Relaxed structures from a DFT study of the gas-phase ligand exchange ScCl3 + Al(N(CH3)2)3 → Sc(N(CH3)2)Cl2 + Al(N(CH3)2)2Cl

They can include metastable forms and fragments. Learned potentials proposed many of the starting structures.

A free molecule (2 C, 2 Cl, 6 H, 1 N and 1 Sc atoms, singlet), relaxed in ωB97X-D3(BJ):
12
pbc="F F F"
Sc -1.366 -0.603 1.207
C 0.032 1.336 -0.591
H -0.83 1.928 -0.243
H -0.011 1.291 -1.696
H 0.954 1.881 -0.313
N 0.008 0.003 -0.006
C 1.127 -0.824 -0.433
H 1.131 -0.96 -1.531
H 2.094 -0.37 -0.148
H 1.071 -1.822 0.032
Cl -1.173 -2.769 1.992
Cl -3.035 0.91 1.729

The products' complex (1 Al, 6 C, 3 Cl, 18 H, 3 N and 1 Sc atoms, singlet), relaxed in ωB97X-D3(BJ):
32
pbc="F F F"
Sc 0.198 -2.093 -0.862
Cl 2.195 1.856 0.195
Cl -1.978 -2.816 -0.621
Cl 1.775 -3.506 -1.788
Al 0.444 0.645 0.144
C -2.324 0.796 0.87
H -3.087 1.358 0.294
H -2.695 0.729 1.913
H -2.307 -0.23 0.468
N -1.021 1.423 0.799
C -1.044 2.774 1.328
H -0.048 3.236 1.266
H -1.359 2.791 2.391
H -1.751 3.42 0.769
C 0.11 -1.383 2.166
H 0.431 -0.7 2.971
H -0.969 -1.257 2.021
H 0.297 -2.418 2.498
N 0.837 -1.099 0.915
C 2.284 -1.351 1.098
H 2.462 -2.394 1.409
H 2.833 -1.174 0.163
H 2.709 -0.675 1.859
C -0.976 0.375 -2.351
H -1.875 0.213 -1.744
H -1.103 -0.161 -3.307
H -0.899 1.454 -2.569
N 0.222 -0.105 -1.64
C 1.419 0.044 -2.497
H 2.314 -0.344 -1.99
H 1.294 -0.512 -3.441
H 1.609 1.104 -2.73
